Relaxed crystal structures

CaNb2Ga4 (I4/mmm), relaxed in r2SCAN:
{"group": "I4/mmm", "cell": {"a": 6.816, "c": 5.498}, "sites": [["Ca", "2a", 0, 0, 0], ["Nb", "4d", 0, 0.5, 0.25], ["Ga", "8h", 0.3003, 0.3003, 0]]}
